Relaxed structures from a DFT study of W at the Σ5 (310)[001] symmetric tilt grain boundary in fcc Ir

They can include metastable forms and reference structures, such as a clean host or a free molecule. Learned potentials proposed many of the starting structures, and made any amorphous part.

A periodic cell (Ir175W), relaxed in r2SCAN with the first 24 atoms held:
176
Lattice="7.69 6.0794 0 -7.69 6.0794 0 0 0 27.5599" pbc="T T T"
Ir -0.961 2.527 0.591
Ir 2.884 2.526 0.591
Ir -0.961 8.606 0.591
Ir 2.884 8.606 0.591
Ir -6.729 6.672 1.089
Ir -2.884 6.672 1.089
Ir 0.961 6.672 1.089
Ir 4.806 6.672 1.089
Ir -4.806 4.866 1.811
Ir -0.961 4.866 1.811
Ir 2.884 4.866 1.811
Ir -0.961 10.945 1.811
Ir -0.961 1.826 25.749
Ir -4.806 7.905 25.749
Ir -0.961 7.905 25.749
Ir 2.884 7.905 25.749
Ir -2.884 3.633 26.471
Ir 0.961 3.632 26.471
Ir -2.884 9.712 26.471
Ir 0.961 9.712 26.471
Ir -4.806 5.566 26.968
Ir -0.961 5.566 26.968
Ir 2.884 5.566 26.968
Ir 6.729 5.566 26.968
Ir -2.883 3.019 2.314
Ir 0.962 3.019 2.313
Ir -2.882 9.098 2.314
Ir 0.963 9.099 2.313
Ir -0.963 1.224 2.913
Ir -4.806 7.304 2.913
Ir -0.961 7.304 2.912
Ir 2.885 7.303 2.913
Ir 4.804 5.449 3.544
Ir -6.731 5.452 3.538
Ir -2.886 5.452 3.54
Ir 0.96 5.453 3.538
Ir -0.963 3.64 4.186
Ir 2.88 3.639 4.185
Ir -0.961 9.718 4.185
Ir 2.881 9.719 4.186
Ir 0.96 1.828 4.753
Ir -2.885 7.909 4.754
Ir 0.96 7.908 4.753
Ir 4.805 7.91 4.754
Ir -4.807 6.078 5.356
Ir -0.963 6.078 5.356
Ir 2.883 6.077 5.356
Ir 6.728 6.077 5.356
Ir -2.886 4.261 5.977
Ir 0.958 4.262 5.977
Ir 4.804 4.264 5.983
Ir 0.961 10.342 5.977
Ir -0.962 2.422 6.603
Ir 2.883 2.42 6.601
Ir -0.965 8.5 6.602
Ir 2.881 8.501 6.603
Ir -6.729 6.708 7.17
Ir -2.886 6.705 7.177
Ir 0.956 6.707 7.169
Ir 4.804 6.708 7.172
Ir -4.808 4.867 7.804
Ir -0.963 4.867 7.804
Ir 2.879 4.866 7.799
Ir -0.96 10.945 7.799
Ir 0.96 3.045 8.421
Ir -2.887 3.052 8.418
Ir -2.887 9.147 8.398
Ir 0.955 9.125 8.422
Ir -0.963 1.219 9.02
Ir -4.808 7.299 9.027
Ir -0.966 7.299 9.028
Ir 2.879 7.299 9.02
Ir -6.745 5.484 9.572
Ir -2.885 5.488 9.594
Ir 0.974 5.484 9.572
Ir 4.804 5.484 9.594
Ir -0.967 3.674 10.238
Ir 2.875 3.671 10.242
Ir -0.959 9.751 10.242
Ir 2.884 9.754 10.238
Ir 4.802 7.872 10.849
Ir 0.962 1.827 10.867
Ir -2.888 7.9 10.878
Ir 0.952 7.906 10.867
Ir -4.794 6.105 11.501
Ir -0.984 6.105 11.502
Ir 2.872 6.109 11.464
Ir 6.731 6.109 11.464
Ir -2.889 4.272 11.958
Ir 0.93 4.276 11.967
Ir 4.801 4.256 11.972
Ir 0.982 10.355 11.968
Ir 2.893 2.442 12.689
Ir -0.972 2.453 12.679
Ir -0.979 8.522 12.69
Ir 2.886 8.533 12.679
Ir -6.735 6.608 13.193
W -2.888 6.627 13.201
Ir 0.96 6.608 13.193
Ir 4.803 6.592 13.185
Ir 0.96 3.538 14.368
Ir -2.885 3.564 14.365
Ir -2.885 9.587 14.373
Ir 0.959 9.618 14.368
Ir -4.807 5.475 14.862
Ir -0.966 5.475 14.862
Ir 2.883 5.456 14.862
Ir 6.724 5.457 14.862
Ir 0.955 1.199 15.599
Ir -2.887 7.244 15.61
Ir 0.96 7.279 15.599
Ir 4.802 7.28 15.587
Ir -0.965 3.044 16.094
Ir 2.88 3.039 16.098
Ir -0.964 9.119 16.098
Ir 2.881 9.124 16.094
Ir -2.887 4.838 16.703
Ir 0.972 4.838 16.706
Ir 4.803 4.836 16.689
Ir 0.945 10.918 16.706
Ir -4.82 6.691 17.327
Ir -0.953 6.691 17.327
Ir 2.884 6.696 17.319
Ir 6.723 6.696 17.319
Ir -2.884 2.426 17.968
Ir 0.959 2.427 17.97
Ir -2.885 8.521 17.991
Ir 0.963 8.507 17.97
Ir -4.809 4.24 18.536
Ir -0.963 4.241 18.536
Ir 2.88 4.242 18.534
Ir -0.963 10.321 18.534
Ir -6.735 6.072 19.145
Ir -2.886 6.076 19.141
Ir 0.962 6.072 19.146
Ir 4.803 6.072 19.141
Ir -0.963 1.809 19.758
Ir -4.809 7.888 19.762
Ir -0.96 7.888 19.762
Ir 2.884 7.888 19.758
Ir -2.886 3.653 20.385
Ir 0.959 3.651 20.387
Ir -2.885 9.733 20.382
Ir 0.96 9.73 20.387
Ir -4.808 5.448 20.957
Ir -0.961 5.448 20.957
Ir 2.883 5.447 20.959
Ir 6.728 5.447 20.959
Ir 0.958 1.211 21.585
Ir -2.886 7.291 21.585
Ir 0.961 7.29 21.584
Ir 4.804 7.291 21.582
Ir -0.961 3.027 22.202
Ir 2.882 3.028 22.205
Ir -0.96 9.107 22.206
Ir 2.884 9.107 22.202
Ir -2.884 4.859 22.805
Ir 0.961 4.859 22.806
Ir 4.806 4.857 22.803
Ir 0.961 10.938 22.806
Ir -4.808 6.672 23.374
Ir -0.963 6.672 23.374
Ir 2.883 6.671 23.374
Ir 6.726 6.671 23.374
Ir -2.884 2.405 24.02
Ir 0.96 2.405 24.021
Ir -2.884 8.485 24.021
Ir 0.962 8.485 24.021
Ir -4.805 4.259 24.646
Ir -0.96 4.259 24.646
Ir 2.885 4.259 24.647
Ir -0.961 10.339 24.647
Ir -6.727 6.054 25.245
Ir -2.883 6.054 25.245
Ir 0.962 6.054 25.245
Ir 4.807 6.055 25.247

A slab (Ir175W), relaxed in r2SCAN with the first 24 atoms held:
176
Lattice="7.69 6.0794 0 -7.69 6.0794 0 0 0 39.18" pbc="T T F"
Ir -0.961 1.838 17.777
Ir -4.806 7.916 17.777
Ir -0.96 7.917 17.777
Ir 2.884 7.917 17.777
Ir -2.883 3.642 18.5
Ir 0.962 3.641 18.5
Ir -2.883 9.721 18.5
Ir 0.962 9.721 18.5
Ir -4.806 5.579 18.999
Ir -0.961 5.579 18.999
Ir 2.884 5.579 18.999
Ir 6.73 5.579 18.999
Ir -0.961 2.539 20.18
Ir 2.884 2.539 20.18
Ir -0.96 8.618 20.18
Ir 2.884 8.618 20.18
Ir -6.728 6.681 20.678
Ir -2.883 6.681 20.678
Ir 0.962 6.681 20.678
Ir 4.807 6.681 20.678
Ir -4.806 4.878 21.401
Ir -0.961 4.878 21.401
Ir 2.884 4.877 21.401
Ir -0.96 10.957 21.401
Ir -2.888 3.671 6.49
Ir 0.957 3.671 6.49
Ir -2.888 9.751 6.49
Ir 0.957 9.751 6.49
Ir -4.81 5.444 7.03
Ir -0.965 5.444 7.03
Ir 2.88 5.444 7.03
Ir 6.725 5.444 7.03
Ir 0.959 1.213 7.559
Ir -2.886 7.292 7.559
Ir 0.959 7.292 7.559
Ir 4.804 7.292 7.559
Ir -0.965 3.026 8.089
Ir 2.88 3.026 8.089
Ir -0.965 9.105 8.088
Ir 2.88 9.105 8.089
Ir -2.885 4.899 8.76
Ir 0.96 4.899 8.76
Ir 4.805 4.899 8.76
Ir 0.96 10.978 8.76
Ir -4.807 6.735 9.355
Ir -0.962 6.736 9.355
Ir 2.883 6.736 9.355
Ir 6.728 6.735 9.355
Ir -2.885 2.439 9.961
Ir 0.96 2.439 9.961
Ir -2.885 8.518 9.961
Ir 0.96 8.518 9.961
Ir -4.807 4.261 10.563
Ir -0.962 4.261 10.563
Ir 2.883 4.261 10.563
Ir -0.962 10.341 10.563
Ir -6.73 6.091 11.167
Ir -2.885 6.091 11.167
Ir 0.96 6.091 11.167
Ir 4.805 6.091 11.167
Ir -0.963 1.833 11.796
Ir -4.808 7.912 11.796
Ir -0.963 7.912 11.796
Ir 2.882 7.912 11.796
Ir -2.885 3.655 12.393
Ir 0.96 3.655 12.393
Ir -2.885 9.734 12.393
Ir 0.96 9.734 12.393
Ir -4.806 5.465 12.983
Ir -0.961 5.466 12.983
Ir 2.884 5.466 12.984
Ir 6.729 5.466 12.984
Ir 0.96 1.229 13.616
Ir -2.885 7.309 13.616
Ir 0.96 7.309 13.616
Ir 4.805 7.309 13.616
Ir -0.962 3.044 14.23
Ir 2.883 3.044 14.23
Ir -0.962 9.123 14.23
Ir 2.883 9.123 14.23
Ir -2.885 4.872 14.827
Ir 0.96 4.872 14.827
Ir 4.805 4.872 14.826
Ir 0.96 10.951 14.826
Ir -4.806 6.685 15.398
Ir -0.961 6.685 15.398
Ir 2.884 6.685 15.398
Ir 6.729 6.685 15.398
Ir -2.884 2.422 16.051
Ir 0.961 2.422 16.051
Ir -2.884 8.502 16.051
Ir 0.961 8.502 16.051
Ir -4.805 4.273 16.672
Ir -0.96 4.273 16.672
Ir 2.885 4.273 16.672
Ir -0.961 10.352 16.672
Ir -6.729 6.066 17.274
Ir -2.884 6.066 17.274
Ir 0.961 6.066 17.275
Ir 4.806 6.066 17.275
Ir -2.884 3.028 21.904
Ir 0.961 3.027 21.902
Ir -2.884 9.106 21.905
Ir 0.961 9.107 21.902
Ir -0.962 1.233 22.505
Ir -4.807 7.314 22.507
Ir -0.96 7.313 22.506
Ir 2.885 7.312 22.506
Ir -6.729 5.461 23.126
Ir -2.884 5.461 23.126
Ir 0.96 5.461 23.126
Ir 4.806 5.462 23.135
Ir -0.961 3.647 23.78
Ir 2.883 3.645 23.78
Ir -0.961 9.725 23.781
Ir 2.883 9.725 23.78
Ir 0.961 1.832 24.349
Ir 0.96 7.911 24.348
Ir -2.884 7.912 24.352
Ir 4.806 7.913 24.351
Ir -4.807 6.085 24.952
Ir -0.962 6.085 24.951
Ir 2.879 6.083 24.951
Ir 6.732 6.084 24.951
Ir -2.884 4.273 25.563
Ir 0.962 4.265 25.563
Ir 4.806 4.276 25.554
Ir 0.959 10.344 25.564
Ir -0.962 2.428 26.193
Ir 2.882 2.426 26.2
Ir -0.959 8.505 26.2
Ir 2.884 8.507 26.192
Ir -6.742 6.694 26.771
Ir -2.884 6.696 26.784
Ir 0.973 6.694 26.772
Ir 4.805 6.691 26.785
Ir -4.805 4.873 27.383
Ir -0.965 4.874 27.382
Ir 2.878 4.87 27.389
Ir -0.957 10.949 27.389
Ir -2.885 3.042 28.004
Ir 0.963 3.056 28.016
Ir -2.884 9.116 28.013
Ir 0.957 9.135 28.015
Ir -0.959 1.219 28.616
Ir -4.792 7.307 28.625
Ir -0.977 7.308 28.628
Ir 2.879 7.297 28.616
Ir -6.707 5.494 29.211
Ir -2.886 5.5 29.24
Ir 0.939 5.493 29.211
Ir 4.806 5.478 29.213
Ir -0.955 3.698 29.82
Ir 2.911 3.677 29.829
Ir -0.989 9.757 29.829
Ir 2.875 9.775 29.821
Ir 0.959 1.853 30.422
Ir 0.961 7.933 30.422
Ir 4.805 7.945 30.41
W -2.886 7.942 30.511
Ir -4.802 6.074 31.072
Ir -0.969 6.071 31.074
Ir 2.896 6.06 31.084
Ir 6.713 6.06 31.086
Ir 0.979 4.244 31.625
Ir -2.886 4.255 31.612
Ir 4.806 4.268 31.599
Ir 0.939 10.323 31.626
Ir -0.957 2.408 32.144
Ir 2.874 8.488 32.145
Ir 2.866 2.396 32.165
Ir -0.949 8.475 32.165
Ir -6.738 6.671 32.684
Ir -2.886 6.715 32.721
Ir 0.968 6.671 32.683
Ir 4.802 6.784 32.711

A slab (Ir175W), relaxed in r2SCAN with the first 24 atoms held:
176
Lattice="7.69 6.0794 0 -7.69 6.0794 0 0 0 39.18" pbc="T T F"
Ir -0.961 1.838 17.777
Ir -4.806 7.916 17.777
Ir -0.96 7.917 17.777
Ir 2.884 7.917 17.777
Ir -2.883 3.642 18.5
Ir 0.962 3.641 18.5
Ir -2.883 9.721 18.5
Ir 0.962 9.721 18.5
Ir -4.806 5.579 18.999
Ir -0.961 5.579 18.999
Ir 2.884 5.579 18.999
Ir 6.73 5.579 18.999
Ir -0.961 2.539 20.18
Ir 2.884 2.539 20.18
Ir -0.96 8.618 20.18
Ir 2.884 8.618 20.18
Ir -6.728 6.681 20.678
Ir -2.883 6.681 20.678
Ir 0.962 6.681 20.678
Ir 4.807 6.681 20.678
Ir -4.806 4.878 21.401
Ir -0.961 4.878 21.401
Ir 2.884 4.877 21.401
Ir -0.96 10.957 21.401
Ir -2.888 3.672 6.49
Ir 0.957 3.672 6.49
Ir -2.888 9.752 6.49
Ir 0.957 9.751 6.49
Ir -4.81 5.445 7.03
Ir -0.965 5.445 7.03
Ir 2.88 5.445 7.03
Ir 6.725 5.445 7.03
Ir 0.959 1.214 7.559
Ir -2.886 7.293 7.559
Ir 0.959 7.293 7.559
Ir 4.804 7.293 7.559
Ir -0.965 3.026 8.089
Ir 2.88 3.026 8.089
Ir -0.965 9.106 8.089
Ir 2.88 9.106 8.089
Ir -2.885 4.899 8.76
Ir 0.96 4.899 8.76
Ir 4.805 4.9 8.76
Ir 0.96 10.979 8.76
Ir -4.807 6.736 9.355
Ir -0.962 6.736 9.355
Ir 2.883 6.736 9.355
Ir 6.728 6.736 9.355
Ir -2.885 2.44 9.961
Ir 0.96 2.44 9.961
Ir -2.885 8.519 9.961
Ir 0.96 8.519 9.961
Ir -4.807 4.262 10.563
Ir -0.962 4.262 10.563
Ir 2.883 4.262 10.563
Ir -0.962 10.341 10.563
Ir -6.73 6.092 11.166
Ir -2.885 6.092 11.166
Ir 0.96 6.092 11.166
Ir 4.805 6.092 11.166
Ir -0.963 1.833 11.796
Ir -4.808 7.913 11.796
Ir -0.963 7.913 11.796
Ir 2.882 7.913 11.796
Ir -2.885 3.655 12.393
Ir 0.96 3.655 12.393
Ir -2.885 9.735 12.394
Ir 0.96 9.735 12.393
Ir -4.807 5.466 12.983
Ir -0.962 5.466 12.983
Ir 2.883 5.466 12.983
Ir 6.728 5.466 12.984
Ir 0.96 1.23 13.616
Ir -2.885 7.309 13.616
Ir 0.96 7.309 13.616
Ir 4.805 7.309 13.616
Ir -0.962 3.044 14.23
Ir 2.883 3.044 14.23
Ir -0.962 9.124 14.23
Ir 2.883 9.124 14.23
Ir -2.885 4.872 14.826
Ir 0.96 4.872 14.826
Ir 4.805 4.872 14.826
Ir 0.96 10.951 14.826
Ir -4.806 6.686 15.397
Ir -0.961 6.686 15.398
Ir 2.884 6.686 15.398
Ir 6.729 6.685 15.397
Ir -2.884 2.422 16.051
Ir 0.961 2.422 16.051
Ir -2.884 8.502 16.051
Ir 0.961 8.502 16.051
Ir -4.806 4.273 16.672
Ir -0.961 4.273 16.672
Ir 2.885 4.273 16.672
Ir -0.961 10.352 16.672
Ir -6.729 6.066 17.274
Ir -2.884 6.066 17.274
Ir 0.961 6.066 17.274
Ir 4.806 6.066 17.275
Ir -2.884 3.027 21.904
Ir 0.961 3.027 21.904
Ir -2.884 9.106 21.905
Ir 0.961 9.106 21.906
Ir -0.961 1.235 22.511
Ir -4.806 7.312 22.507
Ir -0.96 7.311 22.507
Ir 2.884 7.311 22.507
Ir -6.73 5.461 23.128
Ir -2.885 5.461 23.127
Ir 0.962 5.462 23.127
Ir 4.807 5.461 23.128
Ir -0.961 3.646 23.778
Ir 2.886 3.647 23.778
Ir -0.961 9.725 23.785
Ir 2.882 9.726 23.778
Ir 0.965 1.832 24.356
Ir -2.885 7.913 24.355
Ir 0.961 7.913 24.354
Ir 4.8 7.911 24.356
Ir 6.728 6.093 24.936
Ir -4.808 6.079 24.951
Ir -0.962 6.085 24.95
Ir 2.884 6.08 24.951
Ir -2.883 4.268 25.558
Ir 0.96 4.269 25.559
Ir 4.808 4.268 25.57
Ir 0.959 10.347 25.571
Ir -0.961 2.42 26.195
Ir 2.872 2.423 26.18
Ir -0.961 8.507 26.196
Ir 2.896 8.503 26.18
Ir -6.729 6.688 26.79
Ir -2.881 6.696 26.787
Ir 0.957 6.697 26.787
Ir 4.805 6.688 26.79
Ir -4.806 4.876 27.386
Ir -0.962 4.856 27.373
Ir 2.881 4.877 27.386
Ir -0.962 10.93 27.407
Ir -2.889 3.05 28.014
Ir 0.963 3.049 28.013
Ir -2.881 9.133 28.024
Ir 0.956 9.133 28.024
Ir -0.963 1.218 28.612
Ir -4.786 7.318 28.61
Ir -0.963 7.317 28.619
Ir 2.863 7.318 28.61
Ir -6.738 5.467 29.22
Ir -2.884 5.484 29.221
Ir 0.959 5.484 29.221
Ir 4.814 5.467 29.22
Ir -0.961 3.699 29.821
Ir 2.881 3.697 29.822
Ir 2.885 9.778 29.823
W -0.962 9.755 29.905
Ir 0.96 1.856 30.415
Ir -2.869 7.95 30.423
Ir 4.807 7.935 30.414
Ir 0.943 7.95 30.423
Ir -4.834 6.055 31.089
Ir -0.963 6.071 31.114
Ir 2.905 6.055 31.089
Ir 6.727 6.064 31.058
Ir -2.89 4.253 31.617
Ir 0.963 4.253 31.615
Ir 4.798 4.254 31.631
Ir 0.965 10.333 31.631
Ir 2.874 2.391 32.144
Ir 2.889 8.47 32.143
Ir -0.964 2.431 32.155
Ir -0.964 8.477 32.169
Ir -6.756 6.739 32.7
Ir -2.927 6.691 32.688
Ir 0.999 6.691 32.689
Ir 4.827 6.737 32.699

A slab (Ir175W), relaxed in r2SCAN with the first 24 atoms held:
176
Lattice="7.69 6.0794 0 -7.69 6.0794 0 0 0 39.18" pbc="T T F"
Ir -0.961 1.838 17.777
Ir -4.806 7.916 17.777
Ir -0.96 7.917 17.777
Ir 2.884 7.917 17.777
Ir -2.883 3.642 18.5
Ir 0.962 3.641 18.5
Ir -2.883 9.721 18.5
Ir 0.962 9.721 18.5
Ir -4.806 5.579 18.999
Ir -0.961 5.579 18.999
Ir 2.884 5.579 18.999
Ir 6.73 5.579 18.999
Ir -0.961 2.539 20.18
Ir 2.884 2.539 20.18
Ir -0.96 8.618 20.18
Ir 2.884 8.618 20.18
Ir -6.728 6.681 20.678
Ir -2.883 6.681 20.678
Ir 0.962 6.681 20.678
Ir 4.807 6.681 20.678
Ir -4.806 4.878 21.401
Ir -0.961 4.878 21.401
Ir 2.884 4.877 21.401
Ir -0.96 10.957 21.401
Ir -2.887 3.671 6.491
Ir 0.958 3.671 6.491
Ir 0.958 9.75 6.491
Ir -2.887 9.75 6.491
Ir -4.809 5.444 7.031
Ir -0.964 5.444 7.031
Ir 2.881 5.444 7.031
Ir 6.726 5.444 7.031
Ir 0.959 1.212 7.56
Ir -2.886 7.292 7.56
Ir 0.959 7.292 7.56
Ir 4.804 7.292 7.56
Ir -0.964 3.025 8.09
Ir 2.881 3.025 8.089
Ir -0.964 9.104 8.09
Ir 2.881 9.104 8.089
Ir -2.885 4.898 8.761
Ir 0.96 4.898 8.761
Ir 4.805 4.898 8.761
Ir 0.96 10.978 8.761
Ir -4.807 6.735 9.356
Ir -0.962 6.735 9.356
Ir 2.883 6.735 9.356
Ir 6.728 6.735 9.356
Ir -2.884 2.438 9.962
Ir 0.961 2.438 9.962
Ir -2.884 8.518 9.962
Ir 0.961 8.518 9.962
Ir -4.807 4.261 10.564
Ir -0.962 4.261 10.564
Ir 2.883 4.261 10.564
Ir -0.962 10.341 10.564
Ir -6.73 6.091 11.167
Ir -2.885 6.091 11.167
Ir 0.96 6.091 11.168
Ir 4.805 6.091 11.167
Ir -0.963 1.832 11.797
Ir -4.808 7.912 11.797
Ir -0.963 7.912 11.797
Ir 2.882 7.912 11.797
Ir -2.885 3.654 12.394
Ir 0.96 3.654 12.394
Ir -2.885 9.734 12.394
Ir 0.96 9.734 12.394
Ir -4.806 5.465 12.984
Ir -0.961 5.465 12.984
Ir 2.884 5.465 12.984
Ir 6.729 5.465 12.984
Ir 0.961 1.229 13.616
Ir -2.884 7.309 13.616
Ir 0.96 7.308 13.616
Ir 4.805 7.308 13.616
Ir -0.962 3.044 14.231
Ir 2.883 3.043 14.231
Ir -0.962 9.123 14.231
Ir 2.883 9.123 14.231
Ir -2.885 4.872 14.827
Ir 0.961 4.871 14.827
Ir 4.805 4.872 14.827
Ir 0.96 10.951 14.827
Ir -4.806 6.685 15.398
Ir -0.961 6.685 15.398
Ir 2.884 6.685 15.398
Ir 6.729 6.685 15.398
Ir -2.884 2.422 16.052
Ir 0.961 2.422 16.052
Ir -2.884 8.501 16.052
Ir 0.961 8.501 16.051
Ir -4.806 4.273 16.672
Ir -0.96 4.273 16.673
Ir 2.885 4.273 16.672
Ir -0.961 10.352 16.672
Ir -6.728 6.066 17.274
Ir -2.884 6.066 17.275
Ir 0.961 6.066 17.275
Ir 4.806 6.066 17.275
Ir -2.884 3.027 21.905
Ir 0.961 3.026 21.905
Ir -2.885 9.105 21.901
Ir 0.963 9.106 21.902
Ir -0.961 1.235 22.507
Ir -4.805 7.313 22.503
Ir -0.961 7.313 22.505
Ir 2.884 7.312 22.504
Ir -6.729 5.462 23.125
Ir -2.884 5.462 23.128
Ir 0.961 5.462 23.128
Ir 4.806 5.462 23.125
Ir -0.962 3.644 23.779
Ir 2.885 3.644 23.781
Ir -0.962 9.726 23.78
Ir 2.883 9.723 23.78
Ir 0.962 1.831 24.352
Ir -2.884 7.91 24.351
Ir 0.959 7.91 24.352
Ir 4.803 7.91 24.351
Ir -4.804 6.082 24.946
Ir -0.962 6.081 24.949
Ir 2.881 6.082 24.945
Ir 6.728 6.083 24.945
Ir -2.884 4.268 25.563
Ir 0.961 4.268 25.562
Ir 4.803 4.267 25.566
Ir 0.963 10.347 25.566
Ir -0.961 2.423 26.195
Ir 2.889 2.42 26.195
Ir -0.961 8.517 26.175
Ir 2.879 8.499 26.195
Ir -6.726 6.693 26.782
Ir -2.878 6.694 26.79
Ir 0.955 6.694 26.79
Ir 4.8 6.693 26.781
Ir -4.818 4.867 27.375
Ir -0.962 4.865 27.381
Ir 2.893 4.867 27.375
Ir -0.962 10.95 27.386
Ir -2.886 3.047 28.006
Ir 0.961 3.047 28.006
Ir -2.879 9.123 28.017
Ir 0.953 9.124 28.016
Ir -0.962 1.201 28.601
Ir -4.804 7.3 28.621
Ir -0.962 7.277 28.639
Ir 2.88 7.301 28.62
Ir -6.724 5.471 29.219
Ir -2.871 5.478 29.219
Ir 0.946 5.477 29.22
Ir 4.799 5.471 29.219
Ir -0.962 3.702 29.825
Ir 2.867 3.699 29.812
Ir -0.962 9.773 29.836
Ir 2.899 9.778 29.813
Ir 0.961 1.856 30.411
Ir -2.868 7.925 30.425
Ir 0.943 7.924 30.426
Ir 4.803 7.936 30.412
Ir -4.79 6.049 31.112
Ir 2.862 6.05 31.112
W -0.964 6.109 31.14
Ir 6.725 6.067 31.081
Ir -2.87 4.245 31.61
Ir 0.942 4.245 31.611
Ir 4.784 4.254 31.617
Ir 0.979 10.334 31.617
Ir -0.964 2.405 32.141
Ir 2.888 2.402 32.142
Ir 2.873 8.482 32.144
Ir -0.963 8.528 32.17
Ir -6.728 6.712 32.68
Ir -2.834 6.676 32.703
Ir 0.906 6.674 32.703
Ir 4.798 6.711 32.681
